Relaxed crystal structures

Y2Hf2O7 (Fd-3m), relaxed in r2SCAN+rVV10:
{"group": "Fd-3m", "origin": 2, "cell": {"a": 10.43}, "sites": [["Y", "16c", 0, 0, 0], ["Hf", "16d", 0.5, 0.5, 0.5], ["O", "8a", 0.125, 0.125, 0.125], ["O", "48f", 0.4113, 0.125, 0.125]]}

Cd2Sb2O7 (Fd-3m), relaxed in r2SCAN+rVV10:
{"group": "Fd-3m", "origin": 2, "cell": {"a": 10.269}, "sites": [["Cd", "16c", 0, 0, 0], ["Sb", "16d", 0.5, 0.5, 0.5], ["O", "8a", 0.125, 0.125, 0.125], ["O", "48f", 0.4267, 0.125, 0.125]]}

Y2Ti2O7 (Fd-3m), relaxed in r2SCAN+rVV10:
{"group": "Fd-3m", "origin": 2, "cell": {"a": 10.072}, "sites": [["Y", "16c", 0, 0, 0], ["Ti", "16d", 0.5, 0.5, 0.5], ["O", "8a", 0.125, 0.125, 0.125], ["O", "48f", 0.4202, 0.125, 0.125]]}

Y2Ti2O7 (Fd-3m), relaxed in PBEsol:
{"group": "Fd-3m", "origin": 2, "cell": {"a": 10.047}, "sites": [["Y", "16c", 0, 0, 0], ["Ti", "16d", 0.5, 0.5, 0.5], ["O", "8a", 0.125, 0.125, 0.125], ["O", "48f", 0.4196, 0.125, 0.125]]}

Ce2Nd2O7 (Fd-3m), relaxed in r2SCAN+rVV10:
{"group": "Fd-3m", "origin": 2, "cell": {"a": 11.041}, "sites": [["Ce", "16c", 0, 0, 0], ["Nd", "16d", 0.5, 0.5, 0.5], ["O", "8b", 0.375, 0.375, 0.375], ["O", "48f", 0.3476, 0.125, 0.125]]}

Nd2Zr2O7 (Fd-3m), relaxed in r2SCAN+rVV10:
{"group": "Fd-3m", "origin": 2, "cell": {"a": 10.681}, "sites": [["Nd", "16c", 0, 0, 0], ["Zr", "16d", 0.5, 0.5, 0.5], ["O", "8a", 0.125, 0.125, 0.125], ["O", "48f", 0.4153, 0.125, 0.125]]}

La2Hf2O7 (Fd-3m), relaxed in r2SCAN+rVV10:
{"group": "Fd-3m", "origin": 2, "cell": {"a": 10.745}, "sites": [["La", "16c", 0, 0, 0], ["Hf", "16d", 0.5, 0.5, 0.5], ["O", "8a", 0.125, 0.125, 0.125], ["O", "48f", 0.4197, 0.125, 0.125]]}
